Relaxed surfaces of LiRhZn3Pd3 (R-3m)

Miller indices refer to the conventional cell with roughly a = 8.4 Å, c = 5.2 Å. A slab's termination, or an adsorbate's site, needn't be the most stable one. Unless it was free, the lattice is the bulk crystal's, which may come from another functional.

A (10-11) slab (2 Li, 6 Pd, 2 Rh and 6 Zn atoms), relaxed in RPBE with the first 8 atoms held:
16
Lattice="5.2976 0 0 -1.7539 4.9988 0 0 0 20.8555" pbc="T T F"
Zn 3.545 1.222 5.857
Zn -0.02 3.749 5.857
Pd 0.879 1.24 5.975
Rh 2.635 3.717 6.033
Li 0 0 8.092
Pd 2.649 0 8.092
Pd -0.877 2.499 8.092
Zn 1.772 2.499 8.092
Zn 3.559 1.257 10.226
Zn 0.007 3.774 10.226
Rh 0.913 1.288 10.292
Pd 2.651 3.74 10.298
Pd 2.674 0.026 12.327
Pd -0.861 2.532 12.327
Zn 0.033 0.047 12.439
Li 1.776 2.505 12.606

A (10-11) slab (2 Li, 6 Pd, 2 Rh and 6 Zn atoms), relaxed in RPBE with the first 8 atoms held:
16
Lattice="5.2976 0 0 -1.7539 4.9988 0 0 0 20.8555" pbc="T T F"
Li 1.773 2.501 5.79
Zn 0.033 0.046 5.916
Pd 2.673 0.02 6.004
Pd -0.866 2.529 6.004
Rh 0.895 1.262 8.092
Zn 3.544 1.262 8.092
Zn 0.018 3.762 8.092
Pd 2.667 3.762 8.092
Li 0.007 0.009 10.243
Zn 1.76 2.483 10.225
Pd 4.416 2.5 10.273
Pd 0.897 4.995 10.273
Rh 2.626 3.704 12.301
Pd 0.883 1.246 12.369
Zn 3.55 1.212 12.498
Zn -0.032 3.751 12.498

A (10-11) slab with C added as an adsorbate (1 C, 2 Li, 6 Pd, 2 Rh and 6 Zn atoms), relaxed in RPBE with the first 8 atoms held:
17
Lattice="5.2976 0 0 -1.7539 4.9988 0 0 0 20.8555" pbc="T T F"
Li 1.773 2.501 5.79
Zn 0.033 0.046 5.916
Pd 2.673 0.02 6.004
Pd -0.866 2.529 6.004
Rh 0.895 1.262 8.092
Zn 3.544 1.262 8.092
Zn 0.018 3.762 8.092
Pd 2.667 3.762 8.092
Li 0.032 0.042 10.242
Zn 1.746 2.462 10.16
Pd 4.4 2.523 10.326
Pd 0.927 4.987 10.326
Rh 2.622 3.698 12.361
Pd 0.946 1.334 12.483
Zn 3.556 1.268 12.592
Zn 0.02 3.775 12.592
C 3.477 4.904 13.363

A (10-11) slab with C added as an adsorbate (1 C, 2 Li, 6 Pd, 2 Rh and 6 Zn atoms), relaxed in RPBE with the first 8 atoms held:
17
Lattice="5.2976 0 0 -1.7539 4.9988 0 0 0 20.8555" pbc="T T F"
Li 1.773 2.501 5.79
Zn 0.033 0.046 5.916
Pd 2.673 0.02 6.004
Pd -0.866 2.529 6.004
Rh 0.895 1.262 8.092
Zn 3.544 1.262 8.092
Zn 0.018 3.762 8.092
Pd 2.667 3.762 8.092
Li 0.032 0.045 10.135
Zn 1.749 2.463 10.194
Pd 4.4 2.507 10.324
Pd 0.911 4.979 10.324
Rh 2.659 3.75 12.331
Pd 0.833 1.168 12.476
Zn 3.536 1.195 12.582
Zn -0.042 3.727 12.584
C 1.827 2.585 13.39

A (11-20) slab (2 Li, 6 Pd, 2 Rh and 6 Zn atoms), relaxed in RPBE with the first 8 atoms held:
16
Lattice="5.2976 0 0 1.7898 5.0241 0 0 0 20.8227" pbc="T T F"
Li 0 0 5.737
Zn 3.544 2.512 5.844
Pd 2.649 0 5.983
Rh 0.895 2.512 6.058
Zn 1.772 1.256 8.081
Pd 4.421 1.256 8.081
Pd 2.667 3.768 8.081
Zn 5.316 3.768 8.081
Zn 0 0 10.209
Li 3.544 2.512 10.213
Rh 2.649 0 10.254
Pd 0.895 2.512 10.251
Pd 4.438 1.263 12.328
Pd 2.65 3.761 12.328
Zn 1.807 1.249 12.407
Zn 5.28 3.776 12.407

A (11-20) slab with C added as an adsorbate (1 C, 2 Li, 6 Pd, 2 Rh and 6 Zn atoms), relaxed in RPBE with the first 8 atoms held:
17
Lattice="5.2976 0 0 1.7898 5.0241 0 0 0 20.8227" pbc="T T F"
Zn 1.804 1.242 5.914
Zn 5.283 3.782 5.914
Pd 4.437 1.269 5.977
Pd 2.65 3.755 5.977
Zn 0 0 8.081
Rh 2.649 0 8.081
Pd 0.895 2.512 8.081
Li 3.544 2.512 8.081
Zn 1.828 1.239 10.139
Zn 5.275 3.806 10.188
Pd 2.631 3.783 10.34
Pd 4.472 1.255 10.364
Rh 6.187 2.551 12.303
Pd 2.557 0.096 12.428
Zn 3.472 2.531 12.619
Li 5.217 0.052 13.049
C 5.258 3.647 13.353

A (11-20) slab with C added as an adsorbate (1 C, 2 Li, 6 Pd, 2 Rh and 6 Zn atoms), relaxed in RPBE with the first 8 atoms held:
17
Lattice="5.2976 0 0 1.7898 5.0241 0 0 0 20.8227" pbc="T T F"
Zn 1.804 1.242 5.914
Zn 5.283 3.782 5.914
Pd 4.437 1.269 5.977
Pd 2.65 3.755 5.977
Zn 0 0 8.081
Rh 2.649 0 8.081
Pd 0.895 2.512 8.081
Li 3.544 2.512 8.081
Zn 1.868 1.277 10.183
Zn 5.29 3.796 10.216
Pd 2.67 3.824 10.254
Pd 4.497 1.248 10.359
Rh 1.09 2.628 12.297
C 2.519 3.778 12.366
Pd 4.155 4.944 12.423
Zn 3.81 2.176 12.791
Li 5.109 0.146 13.641

A (11-20) slab (2 Li, 6 Pd, 2 Rh and 6 Zn atoms), relaxed in RPBE with the first 8 atoms held:
16
Lattice="5.2976 0 0 1.7898 5.0241 0 0 0 20.8227" pbc="T T F"
Zn 1.804 1.242 5.914
Zn 5.283 3.782 5.914
Pd 4.437 1.269 5.977
Pd 2.65 3.755 5.977
Zn 0 0 8.081
Rh 2.649 0 8.081
Pd 0.895 2.512 8.081
Li 3.544 2.512 8.081
Zn 1.792 1.246 10.217
Zn 5.302 3.778 10.215
Pd 4.435 1.244 10.27
Pd 2.659 3.78 10.269
Rh 0.897 2.512 12.236
Pd 4.449 5.023 12.334
Zn 3.547 2.513 12.492
Li 0.01 0.002 12.639
